Relaxed structures from a DFT study of these cases:
- MoCl5 adsorbed on a full inhibitor layer of acetylacetone (enol) (bound by Hacac + OH* → C5H7O2* + H2O; 2.8 per nm²) on Cu2O(100) with 5.6 bridging OH per nm² (a model of copper's native oxide)
- the reaction [C5H7O2]* + MoCl5 → Cl* + [C5H7O2]MoCl4* at a full inhibitor layer of acetylacetone (enol) (bound by Hacac + OH* → C5H7O2* + H2O; 2.8 per nm²) on Cu2O(100) with 5.6 bridging OH per nm² (a model of copper's native oxide)
- the reaction O-H* + MoCl5 → O-MoCl4* + HCl at a full inhibitor layer of acetylacetone (enol) (bound by Hacac + OH* → C5H7O2* + H2O; 2.8 per nm²) on Cu2O(100) with 5.6 bridging OH per nm² (a model of copper's native oxide)
- MoCl5 adsorbed on a full inhibitor layer of acetylacetone (enol) (bound by Hacac + OH* → C5H7O2* + H2O; 2.8 per nm²), less one molecule per cell, on Cu2O(100) with 5.6 bridging OH per nm² (a model of copper's native oxide)
- the reaction O-H* + MoCl5 → O-MoCl4* + HCl at a full inhibitor layer of acetylacetone (enol) (bound by Hacac + OH* → C5H7O2* + H2O; 2.8 per nm²), less one molecule per cell, on Cu2O(100) with 5.6 bridging OH per nm² (a model of copper's native oxide)
- the reaction [C5H7O2]* + MoCl5 → Cl* + [C5H7O2]MoCl4* at a full inhibitor layer of acetylacetone (enol) (bound by Hacac + OH* → C5H7O2* + H2O; 2.8 per nm²), less one molecule per cell, on Cu2O(100) with 5.6 bridging OH per nm² (a model of copper's native oxide)

They can include metastable forms and reference structures, such as a clean host or a free molecule. Learned potentials proposed many of the starting structures, and made any amorphous part.

A slab (C15Cl5Cu64H34MoO43, net moment 3 μB), relaxed in r2SCAN+rVV10 with the first 56 atoms held:
162
Lattice="11.9648 0 0 0 11.9648 0 0 0 27.5" pbc="T T F"
H 2.984 0.804 6.008
H 8.967 0.816 6.012
H 5.975 3.802 6.002
H 11.955 3.81 6.005
H 2.991 6.791 6.003
H 8.97 6.787 6
H 5.982 9.79 6.003
H 11.963 9.783 6.015
O 5.976 2.989 6.521
O 11.957 2.994 6.521
O 2.989 5.976 6.522
O 8.971 5.975 6.521
O 5.98 8.975 6.521
O 11.962 8.967 6.53
O 2.984 11.954 6.526
O 8.966 11.963 6.525
Cu 1.565 0.014 7.71
Cu 4.402 0.014 7.711
Cu 7.549 0.019 7.711
Cu 10.384 0.017 7.71
Cu 1.411 3.013 7.706
Cu 4.558 3.011 7.706
Cu 7.394 3.013 7.707
Cu 10.54 3.014 7.707
Cu 1.57 6.001 7.706
Cu 4.406 5.999 7.708
Cu 7.552 5.999 7.706
Cu 10.388 6.001 7.708
Cu 1.416 8.988 7.714
Cu 4.563 8.997 7.706
Cu 7.397 8.995 7.708
Cu 10.542 8.988 7.713
O 5.975 0.001 8.656
O 2.984 2.989 8.651
O 8.967 2.991 8.653
O 5.98 5.982 8.652
O 11.962 5.983 8.652
O 2.992 8.972 8.655
O 8.968 8.971 8.656
O 11.957 11.963 8.655
Cu 2.983 1.487 9.713
Cu 5.978 1.505 9.71
Cu 8.969 1.488 9.714
Cu 11.959 1.503 9.708
Cu 2.985 4.491 9.708
Cu 5.98 4.481 9.716
Cu 8.97 4.493 9.71
Cu 11.96 4.482 9.714
Cu 2.989 7.469 9.715
Cu 5.978 7.486 9.708
Cu 8.969 7.469 9.718
Cu 11.961 7.485 9.71
Cu 2.986 10.476 9.71
Cu 5.977 10.463 9.717
Cu 8.969 10.476 9.71
Cu 11.958 10.46 9.715
O 8.958 0.001 10.798
O 6.017 2.993 10.778
O 11.954 2.992 10.79
O 3.01 5.974 10.8
O 8.931 5.977 10.784
O 5.931 8.967 10.8
O 11.936 8.969 10.776
O 3.057 11.961 10.783
Cu 1.553 0.007 11.827
Cu 4.512 2.931 11.82
Cu 7.501 2.85 11.849
Cu 10.438 5.919 11.844
Cu 1.473 8.937 11.83
Cu 10.423 9.045 11.815
Cu 10.421 0.037 11.915
Cu 10.489 2.923 11.893
Cu 1.474 2.976 11.866
Cu 1.534 5.93 11.9
Cu 4.468 6.046 11.924
Cu 7.445 6.097 11.867
Cu 4.447 8.948 11.901
Cu 7.432 9.064 11.861
Cu 4.545 11.878 11.865
Cu 7.49 11.879 11.896
O 0.04 0.091 12.854
O 8.983 2.783 12.919
O 3.008 2.891 12.866
O 11.952 5.858 12.882
O 2.923 8.903 12.939
O 8.946 9.191 12.879
O 5.978 6.159 12.976
O 6.013 11.759 12.965
Cu 8.895 4.445 13.702
Cu 8.912 7.524 13.708
Cu 11.919 7.485 13.739
Cu 0.056 10.448 13.733
Cu 5.917 1.448 13.782
Cu 3.181 4.449 13.811
Cu 5.987 4.505 13.775
Cu 2.934 10.519 13.846
Cu 3.087 1.355 13.872
Cu 0.244 1.577 13.903
Cu 0.07 4.409 14.042
Cu 2.87 7.323 13.957
Cu 5.585 10.274 14.009
Cu 9.301 1.382 14.111
Cu 5.652 7.609 14.059
Cu 9.352 10.577 14.09
O 8.847 5.971 14.704
O 5.974 2.986 14.802
O 0.002 8.975 14.819
O 3.173 5.809 15.081
O 3.024 11.918 15.061
O 0.393 2.93 15.175
H 6.849 2.933 15.248
H 9.659 5.969 15.248
O 9.857 0.012 15.284
H 0.878 8.933 15.266
O 5.201 8.927 15.334
H 4.251 8.841 15.563
H 3.839 11.848 15.589
O 8.485 2.475 15.688
O 11.326 5.501 15.768
O 2.415 8.41 15.818
Cl 8.317 9.024 15.819
H 3.105 3.498 16.268
Cl 6.248 11.642 16.262
C 3.118 5.625 16.382
H 0.517 0.699 16.455
C 0.382 2.827 16.487
C 9.898 0.048 16.599
H 4.662 4.208 16.632
H 11.144 10.28 16.551
C 3.591 4.293 16.845
H 2.002 1.507 16.863
C 8.632 2.178 16.91
C 2.19 7.858 16.942
C 0.92 1.544 17.019
C 11.348 5.073 16.95
Mo 6.322 9.359 17.171
C 11.909 3.822 17.329
C 2.65 6.567 17.271
C 10.577 10.867 17.27
C 9.377 1.07 17.365
Cl 6.283 7.037 17.496
H 7.906 4.079 17.567
H 10.263 6.803 17.601
H 0.279 8.386 17.652
H 9.824 10.222 17.73
H 1.49 9.667 17.816
C 7.92 3.041 17.906
H 3.414 4.14 17.907
C 1.323 8.596 17.912
H 6.881 2.697 17.956
C 10.728 5.916 18.028
H 0.705 1.42 18.078
H 11.224 11.229 18.07
H 2.588 6.264 18.307
Cl 4.294 9.782 18.268
H 9.475 0.948 18.436
H 11.931 3.596 18.387
H 9.976 5.344 18.577
H 11.49 6.212 18.754
H 8.342 2.965 18.907
H 1.496 8.28 18.939
Cl 7.548 9.933 19.043

A slab (C15Cu64H34O43), relaxed in r2SCAN+rVV10 with the first 56 atoms held:
156
Lattice="11.9648 0 0 0 11.9648 0 0 0 27.5" pbc="T T F"
H 2.984 0.804 6.008
H 8.967 0.816 6.012
H 5.975 3.802 6.002
H 11.955 3.81 6.005
H 2.991 6.791 6.003
H 8.97 6.787 6
H 5.982 9.79 6.003
H 11.963 9.783 6.015
O 5.976 2.989 6.521
O 11.957 2.994 6.521
O 2.989 5.976 6.522
O 8.971 5.975 6.521
O 5.98 8.975 6.521
O 11.962 8.967 6.53
O 2.984 11.954 6.526
O 8.966 11.963 6.525
Cu 1.565 0.014 7.71
Cu 4.402 0.014 7.711
Cu 7.549 0.019 7.711
Cu 10.384 0.017 7.71
Cu 1.411 3.013 7.706
Cu 4.558 3.011 7.706
Cu 7.394 3.013 7.707
Cu 10.54 3.014 7.707
Cu 1.57 6.001 7.706
Cu 4.406 5.999 7.708
Cu 7.552 5.999 7.706
Cu 10.388 6.001 7.708
Cu 1.416 8.988 7.714
Cu 4.563 8.997 7.706
Cu 7.397 8.995 7.708
Cu 10.542 8.988 7.713
O 5.975 0.001 8.656
O 2.984 2.989 8.651
O 8.967 2.991 8.653
O 5.98 5.982 8.652
O 11.962 5.983 8.652
O 2.992 8.972 8.655
O 8.968 8.971 8.656
O 11.957 11.963 8.655
Cu 2.983 1.487 9.713
Cu 5.978 1.505 9.71
Cu 8.969 1.488 9.714
Cu 11.959 1.503 9.708
Cu 2.985 4.491 9.708
Cu 5.98 4.481 9.716
Cu 8.97 4.493 9.71
Cu 11.96 4.482 9.714
Cu 2.989 7.469 9.715
Cu 5.978 7.486 9.708
Cu 8.969 7.469 9.718
Cu 11.961 7.485 9.71
Cu 2.986 10.476 9.71
Cu 5.977 10.463 9.717
Cu 8.969 10.476 9.71
Cu 11.958 10.46 9.715
O 3.03 0 10.793
O 6.032 2.991 10.791
O 11.921 2.989 10.786
O 2.973 5.974 10.796
O 9 5.976 10.796
O 0.028 8.97 10.786
O 5.914 8.971 10.785
O 8.94 11.963 10.788
Cu 4.516 2.957 11.823
Cu 7.417 8.932 11.829
Cu 10.488 8.916 11.833
Cu 1.524 11.916 11.846
Cu 1.437 2.969 11.861
Cu 7.529 2.991 11.866
Cu 10.486 2.996 11.93
Cu 1.527 5.987 11.934
Cu 4.447 6.001 11.893
Cu 7.496 5.987 11.862
Cu 10.496 5.974 11.883
Cu 1.506 8.968 11.877
Cu 4.434 8.973 11.876
Cu 4.52 11.948 11.881
Cu 10.415 11.938 11.875
Cu 7.509 11.953 11.935
O 2.985 2.922 12.838
O 8.947 8.898 12.828
O 5.978 6.027 12.907
O 11.955 11.889 12.864
O 8.99 2.974 12.977
O 0.017 5.984 12.971
O 2.97 8.979 12.98
O 6.004 11.936 12.982
Cu 3.057 1.39 13.839
Cu 0.05 1.512 13.778
Cu 6.042 4.442 13.829
Cu 3.069 4.508 13.756
Cu 8.972 7.379 13.849
Cu 9.038 10.466 13.764
Cu 6.03 1.573 13.877
Cu 8.975 4.588 13.874
Cu 0.077 7.572 13.911
Cu 5.892 7.572 13.897
Cu 0.068 10.357 13.869
Cu 5.877 10.365 13.924
Cu 3.025 10.593 13.88
Cu 9.019 1.417 14.007
Cu 0.019 4.437 14.013
Cu 2.978 7.408 13.997
O 6.104 3.026 15.013
O 3.102 0.04 15.102
O 0.111 2.863 15.074
O 3.115 5.842 15.072
O 8.99 6.008 15.064
O 0.151 8.995 15.107
O 5.775 8.96 15.119
O 9.075 11.803 15.069
H 7.001 3.021 15.4
H 3.983 0.033 15.5
H 9.877 5.996 15.469
H 4.871 8.934 15.473
H 1.055 8.994 15.473
O 8.706 2.527 15.881
O 11.612 5.539 15.894
O 2.884 8.554 15.926
H 11.595 0.61 16.335
H 2.737 3.581 16.304
H 4.463 3.905 16.345
H 8.183 9.625 16.325
H 1.36 0.917 16.386
C 0.148 2.668 16.366
C 3.241 5.642 16.351
H 9.947 9.695 16.351
C 8.983 11.591 16.355
C 0.394 1.256 16.781
C 3.497 4.229 16.752
C 9.039 10.156 16.759
C 8.713 2.022 17.029
C 11.704 5.043 17.041
C 2.915 8.017 17.069
C 8.854 0.634 17.293
C 11.961 3.671 17.302
C 3.147 6.645 17.304
H 3.488 4.1 17.833
H 9.02 10.034 17.841
H 0.372 1.137 17.863
H 8.69 3.972 17.891
H 11.156 6.926 17.888
C 8.501 2.946 18.202
C 11.528 5.96 18.226
C 2.666 8.921 18.247
H 1.636 9.287 18.186
H 3.315 9.796 18.174
H 8.823 0.323 18.329
H 0.064 3.372 18.34
H 3.231 6.328 18.335
H 7.462 2.868 18.535
H 0.531 6.108 18.716
H 9.137 2.679 19.048
H 10.849 5.531 18.965
H 2.812 8.428 19.207

A slab (C15Cl4Cu64H33MoO43, net moment 1 μB), relaxed in r2SCAN+rVV10 with the first 56 atoms held:
160
Lattice="11.9648 0 0 0 11.9648 0 0 0 27.5" pbc="T T F"
H 2.984 0.804 6.008
H 8.967 0.816 6.012
H 5.975 3.802 6.002
H 11.955 3.81 6.005
H 2.991 6.791 6.003
H 8.97 6.787 6
H 5.982 9.79 6.003
H 11.963 9.783 6.015
O 5.976 2.989 6.521
O 11.957 2.994 6.521
O 2.989 5.976 6.522
O 8.971 5.975 6.521
O 5.98 8.975 6.521
O 11.962 8.967 6.53
O 2.984 11.954 6.526
O 8.966 11.963 6.525
Cu 1.565 0.014 7.71
Cu 4.402 0.014 7.711
Cu 7.549 0.019 7.711
Cu 10.384 0.017 7.71
Cu 1.411 3.013 7.706
Cu 4.558 3.011 7.706
Cu 7.394 3.013 7.707
Cu 10.54 3.014 7.707
Cu 1.57 6.001 7.706
Cu 4.406 5.999 7.708
Cu 7.552 5.999 7.706
Cu 10.388 6.001 7.708
Cu 1.416 8.988 7.714
Cu 4.563 8.997 7.706
Cu 7.397 8.995 7.708
Cu 10.542 8.988 7.713
O 5.975 0.001 8.656
O 2.984 2.989 8.651
O 8.967 2.991 8.653
O 5.98 5.982 8.652
O 11.962 5.983 8.652
O 2.992 8.972 8.655
O 8.968 8.971 8.656
O 11.957 11.963 8.655
Cu 2.983 1.487 9.713
Cu 5.978 1.505 9.71
Cu 8.969 1.488 9.714
Cu 11.959 1.503 9.708
Cu 2.985 4.491 9.708
Cu 5.98 4.481 9.716
Cu 8.97 4.493 9.71
Cu 11.96 4.482 9.714
Cu 2.989 7.469 9.715
Cu 5.978 7.486 9.708
Cu 8.969 7.469 9.718
Cu 11.961 7.485 9.71
Cu 2.986 10.476 9.71
Cu 5.977 10.463 9.717
Cu 8.969 10.476 9.71
Cu 11.958 10.46 9.715
O 0.015 2.992 10.789
O 5.963 2.993 10.784
O 2.984 5.976 10.791
O 8.978 5.979 10.778
O 5.95 8.965 10.801
O 11.882 8.969 10.793
O 3.048 11.961 10.782
O 9.011 11.963 10.794
Cu 7.468 2.87 11.833
Cu 10.489 5.928 11.827
Cu 7.473 5.969 11.825
Cu 4.551 11.933 11.841
Cu 10.464 0.022 11.926
Cu 4.476 2.932 11.862
Cu 10.506 2.915 11.879
Cu 1.466 2.962 11.908
Cu 1.525 5.964 11.898
Cu 4.453 5.955 11.887
Cu 1.424 8.942 11.851
Cu 4.435 8.943 11.857
Cu 7.4 9.082 11.932
Cu 10.384 9.063 11.877
Cu 1.568 11.942 11.856
Cu 7.529 11.942 11.87
O 0.068 0.035 12.896
O 8.975 2.753 12.864
O 2.983 2.877 12.936
O 0.007 5.91 12.904
O 5.986 5.943 12.892
O 2.921 8.928 12.909
O 6.039 11.885 12.92
O 8.903 9.224 12.977
Cu 8.971 4.402 13.681
Cu 8.979 7.527 13.704
Cu 5.969 4.371 13.831
Cu 11.855 7.523 13.79
Cu 0.02 10.41 13.803
Cu 3.136 1.33 13.917
Cu 0.202 1.544 13.918
Cu 5.937 1.502 13.85
Cu 3.084 4.452 13.863
Cu 5.682 7.452 13.888
Cu 5.694 10.318 13.853
Cu 3.036 10.495 13.886
Cu 0.047 4.4 13.994
Cu 2.937 7.41 14.004
Cu 9.268 1.364 14.074
Cu 9.345 10.612 14.136
O 8.982 5.951 14.648
O 11.858 8.974 14.936
O 5.954 2.949 14.988
O 5.36 8.882 14.988
O 3.052 5.852 15.093
O 3.188 11.885 15.104
O 0.266 2.921 15.167
H 9.787 5.953 15.201
O 9.746 0.042 15.351
H 6.85 2.93 15.389
H 0.773 8.915 15.374
H 4.052 11.827 15.549
O 8.562 2.609 15.65
O 11.448 5.557 15.74
O 2.343 8.479 15.776
Cl 8.631 8.833 16.26
Cl 6.356 11.383 16.336
H 3.038 3.61 16.383
C 3.155 5.729 16.395
H 0.605 0.765 16.494
C 0.487 2.892 16.458
H 4.657 4.252 16.544
C 9.96 0.207 16.63
Mo 6.353 8.912 16.558
H 2.133 1.569 16.685
Cl 6.325 6.526 16.701
H 11.126 10.376 16.658
C 8.931 2.478 16.851
C 3.622 4.398 16.865
C 11.692 5.227 16.929
C 1.078 1.625 16.972
C 2.432 8.045 16.96
C 9.633 1.353 17.333
C 0.249 3.96 17.299
H 8.554 4.533 17.28
C 2.862 6.741 17.287
C 10.637 11.053 17.357
H 11.482 7.231 17.606
C 8.555 3.575 17.802
H 3.555 4.297 17.946
H 2.474 9.953 17.895
H 9.894 10.48 17.916
C 11.368 6.223 18.004
H 0.925 9.122 17.985
H 0.997 1.545 18.054
H 7.529 3.402 18.144
C 2.008 8.98 18.055
H 11.356 11.45 18.074
H 0.471 3.802 18.347
H 10.315 6.104 18.284
H 2.994 6.509 18.334
H 9.912 1.36 18.378
Cl 5.357 9.123 18.611
H 9.202 3.606 18.679
H 0.011 6.087 18.898
H 2.255 8.611 19.048

A slab (C15Cu64H34O43), relaxed in r2SCAN+rVV10 with the first 56 atoms held:
156
Lattice="11.9648 0 0 0 11.9648 0 0 0 27.5" pbc="T T F"
H 2.984 0.804 6.008
H 8.967 0.816 6.012
H 5.975 3.802 6.002
H 11.955 3.81 6.005
H 2.991 6.791 6.003
H 8.97 6.787 6
H 5.982 9.79 6.003
H 11.963 9.783 6.015
O 5.976 2.989 6.521
O 11.957 2.994 6.521
O 2.989 5.976 6.522
O 8.971 5.975 6.521
O 5.98 8.975 6.521
O 11.962 8.967 6.53
O 2.984 11.954 6.526
O 8.966 11.963 6.525
Cu 1.565 0.014 7.71
Cu 4.402 0.014 7.711
Cu 7.549 0.019 7.711
Cu 10.384 0.017 7.71
Cu 1.411 3.013 7.706
Cu 4.558 3.011 7.706
Cu 7.394 3.013 7.707
Cu 10.54 3.014 7.707
Cu 1.57 6.001 7.706
Cu 4.406 5.999 7.708
Cu 7.552 5.999 7.706
Cu 10.388 6.001 7.708
Cu 1.416 8.988 7.714
Cu 4.563 8.997 7.706
Cu 7.397 8.995 7.708
Cu 10.542 8.988 7.713
O 5.975 0.001 8.656
O 2.984 2.989 8.651
O 8.967 2.991 8.653
O 5.98 5.982 8.652
O 11.962 5.983 8.652
O 2.992 8.972 8.655
O 8.968 8.971 8.656
O 11.957 11.963 8.655
Cu 2.983 1.487 9.713
Cu 5.978 1.505 9.71
Cu 8.969 1.488 9.714
Cu 11.959 1.503 9.708
Cu 2.985 4.491 9.708
Cu 5.98 4.481 9.716
Cu 8.97 4.493 9.71
Cu 11.96 4.482 9.714
Cu 2.989 7.469 9.715
Cu 5.978 7.486 9.708
Cu 8.969 7.469 9.718
Cu 11.961 7.485 9.71
Cu 2.986 10.476 9.71
Cu 5.977 10.463 9.717
Cu 8.969 10.476 9.71
Cu 11.958 10.46 9.715
O 3.02 0 10.79
O 0.005 2.988 10.79
O 5.972 2.99 10.794
O 2.958 5.974 10.79
O 8.959 5.978 10.793
O 0.016 8.971 10.785
O 5.973 8.97 10.786
O 8.984 11.963 10.791
Cu 7.497 2.985 11.827
Cu 7.475 8.947 11.838
Cu 1.45 2.987 11.92
Cu 4.476 2.981 11.866
Cu 10.509 3.004 11.899
Cu 1.509 5.986 11.919
Cu 4.403 5.995 11.917
Cu 7.455 5.977 11.86
Cu 10.459 5.969 11.864
Cu 10.499 8.936 11.864
Cu 1.511 8.962 11.853
Cu 4.489 8.96 11.864
Cu 1.536 11.934 11.871
Cu 4.519 11.919 11.861
Cu 7.538 11.95 11.915
Cu 10.448 11.96 11.897
O 2.977 2.968 12.939
O 8.985 2.979 12.902
O 5.939 5.996 12.914
O 11.953 5.964 12.931
O 8.978 8.95 12.891
O 2.998 8.951 12.918
O 0.018 11.922 12.905
O 6.018 11.891 12.939
Cu 6.05 1.528 13.83
Cu 6.06 4.402 13.809
Cu 8.928 4.579 13.834
Cu 3.172 1.39 13.853
Cu 9.083 1.432 13.946
Cu 0.032 1.516 13.863
Cu 2.995 4.525 13.91
Cu 3.01 7.384 13.938
Cu 8.961 7.394 13.859
Cu 0.04 7.538 13.892
Cu 6.004 7.545 13.891
Cu 6.093 10.333 13.905
Cu 0.083 10.36 13.863
Cu 3.146 10.512 13.891
Cu 9.084 10.502 13.855
Cu 0.013 4.406 13.954
O 6.141 2.97 14.97
O 8.918 5.993 15.038
O 0.076 2.892 15.119
O 6.13 8.933 15.117
O 0.139 8.971 15.067
O 9.157 11.883 15.112
O 3.316 11.955 15.057
O 3.045 5.912 15.163
H 7.039 2.963 15.359
H 1.039 8.944 15.445
H 4.219 11.949 15.403
H 9.798 5.955 15.462
H 7.013 8.851 15.5
O 8.721 2.627 15.766
O 11.514 5.56 15.79
O 2.792 8.65 15.763
H 4.81 4.133 16.236
H 1.85 1.206 16.306
C 0.471 2.835 16.365
C 3.598 5.887 16.354
H 10.534 9.988 16.358
C 9.4 11.802 16.393
H 0.181 0.745 16.587
H 3.153 3.857 16.748
H 8.825 9.784 16.701
C 0.934 1.499 16.835
C 3.999 4.542 16.85
C 3.474 8.35 16.776
C 9.054 2.259 16.92
C 0.081 5.25 16.886
C 9.688 10.428 16.9
C 3.818 7.017 17.119
H 4.833 9.911 17.128
C 0.497 3.932 17.208
C 9.395 0.922 17.251
H 0.708 7.207 17.403
H 9.255 4.269 17.589
C 3.968 9.475 17.64
H 3.204 10.249 17.712
H 1.117 1.486 17.908
H 4.318 4.573 17.891
C 0.257 6.346 17.901
C 9.027 3.292 18.014
H 9.89 10.423 17.97
H 4.336 6.863 18.056
H 0.893 3.765 18.201
H 9.646 0.717 18.283
H 11.236 6.662 18.255
H 8.012 3.336 18.423
H 4.28 9.147 18.631
H 9.713 3.058 18.828
H 0.867 6.049 18.752

A slab (C15Cl5Cu64H34MoO43, net moment 1 μB), relaxed in r2SCAN+rVV10 with the first 56 atoms held:
162
Lattice="11.9648 0 0 0 11.9648 0 0 0 27.5" pbc="T T F"
H 2.984 0.804 6.008
H 8.967 0.816 6.012
H 5.975 3.802 6.002
H 11.955 3.81 6.005
H 2.991 6.791 6.003
H 8.97 6.787 6
H 5.982 9.79 6.003
H 11.963 9.783 6.015
O 5.976 2.989 6.521
O 11.957 2.994 6.521
O 2.989 5.976 6.522
O 8.971 5.975 6.521
O 5.98 8.975 6.521
O 11.962 8.967 6.53
O 2.984 11.954 6.526
O 8.966 11.963 6.525
Cu 1.565 0.014 7.71
Cu 4.402 0.014 7.711
Cu 7.549 0.019 7.711
Cu 10.384 0.017 7.71
Cu 1.411 3.013 7.706
Cu 4.558 3.011 7.706
Cu 7.394 3.013 7.707
Cu 10.54 3.014 7.707
Cu 1.57 6.001 7.706
Cu 4.406 5.999 7.708
Cu 7.552 5.999 7.706
Cu 10.388 6.001 7.708
Cu 1.416 8.988 7.714
Cu 4.563 8.997 7.706
Cu 7.397 8.995 7.708
Cu 10.542 8.988 7.713
O 5.975 0.001 8.656
O 2.984 2.989 8.651
O 8.967 2.991 8.653
O 5.98 5.982 8.652
O 11.962 5.983 8.652
O 2.992 8.972 8.655
O 8.968 8.971 8.656
O 11.957 11.963 8.655
Cu 2.983 1.487 9.713
Cu 5.978 1.505 9.71
Cu 8.969 1.488 9.714
Cu 11.959 1.503 9.708
Cu 2.985 4.491 9.708
Cu 5.98 4.481 9.716
Cu 8.97 4.493 9.71
Cu 11.96 4.482 9.714
Cu 2.989 7.469 9.715
Cu 5.978 7.486 9.708
Cu 8.969 7.469 9.718
Cu 11.961 7.485 9.71
Cu 2.986 10.476 9.71
Cu 5.977 10.463 9.717
Cu 8.969 10.476 9.71
Cu 11.958 10.46 9.715
O 2.878 -0.001 10.781
O 6.063 2.991 10.789
O 11.943 2.993 10.812
O 3.012 5.977 10.797
O 8.975 5.969 10.787
O 5.953 8.97 10.784
O 11.901 8.972 10.776
O 9.046 11.963 10.779
Cu 4.53 2.979 11.803
Cu 10.48 5.861 11.848
Cu 1.429 8.946 11.835
Cu 10.398 8.86 11.825
Cu 4.44 8.961 11.831
Cu 4.415 11.903 11.781
Cu 7.519 11.882 11.805
Cu 1.434 0.073 11.918
Cu 10.481 0.109 11.929
Cu 7.546 2.885 11.891
Cu 10.48 2.919 11.936
Cu 1.457 3.02 11.921
Cu 1.542 5.947 11.899
Cu 4.474 6.017 11.917
Cu 7.485 5.976 11.865
Cu 7.443 8.882 11.851
O 5.954 11.809 12.767
O 3.039 3.01 12.875
O 0.017 5.829 12.902
O 6.002 6.04 12.95
O 8.927 8.778 12.903
O 2.928 8.951 12.865
O 11.945 0.23 13.034
O 9.001 2.729 13.013
Cu 9.222 10.589 13.466
Cu 5.902 1.417 13.721
Cu 3.084 1.427 13.82
Cu 5.987 4.417 13.798
Cu 9.011 7.211 13.826
Cu 11.871 7.466 13.755
Cu 11.83 10.522 13.779
Cu 8.966 4.334 13.893
Cu 3.175 4.537 13.895
Cu 2.952 7.422 13.928
Cu 5.826 7.569 13.947
Cu 5.75 10.335 13.86
Cu 3.011 10.505 13.854
Cu 8.761 1.1 13.959
Cu 0.369 1.664 14.147
Cu 0.357 4.421 14.075
O 5.801 2.899 14.798
O 11.804 8.993 14.797
O 9.026 5.801 14.999
O 3.009 11.962 14.983
O 3.175 5.955 15.115
O 5.553 8.972 15.103
Cl 8.094 11.363 15.167
O 0.872 3.068 15.301
H 0.69 8.987 15.282
H 9.92 5.814 15.397
O 10.301 1.512 15.536
H 6.439 2.816 15.531
H 3.78 0.009 15.574
O 2.384 8.61 15.636
O 11.688 5.615 15.716
H 6.242 9.058 15.775
C 3.631 6.043 16.347
H 11.896 11.619 16.29
H 3.984 3.933 16.416
C 1.156 3.191 16.574
H 5.411 4.928 16.597
C 10.333 1.063 16.701
O 7.773 2.33 16.681
H 1.486 1.095 16.821
C 2.932 8.41 16.757
H 2.932 2.065 16.905
C 4.35 4.853 16.87
C 0.207 5.488 16.878
H 10.386 10.938 16.908
C 11.088 11.773 17.01
Cl 5.542 0.434 17.055
C 3.516 7.175 17.126
C 1.875 2.041 17.194
C 0.893 4.329 17.315
H 9.396 4.75 17.332
H 0.093 7.566 17.3
H 3.83 10.197 17.44
C 8.688 2.776 17.606
H 2.081 10.155 17.638
C 2.988 9.554 17.72
C 9.655 1.727 17.808
C 11.958 6.621 17.836
C 8.746 4.198 18.017
H 7.758 4.654 18.007
H 4.294 4.785 17.954
H 11.462 11.755 18.034
H 3.948 7.111 18.116
H 10.932 6.579 18.215
Mo 7.466 1.235 18.265
H 1.826 2.073 18.281
H 1.243 4.322 18.338
Cl 8.064 10.96 18.502
H 10.198 1.705 18.746
H 0.676 6.588 18.684
H 3.141 9.229 18.748
H 9.158 4.267 19.025
Cl 5.902 2.783 19.131
Cl 8.262 1.444 20.475
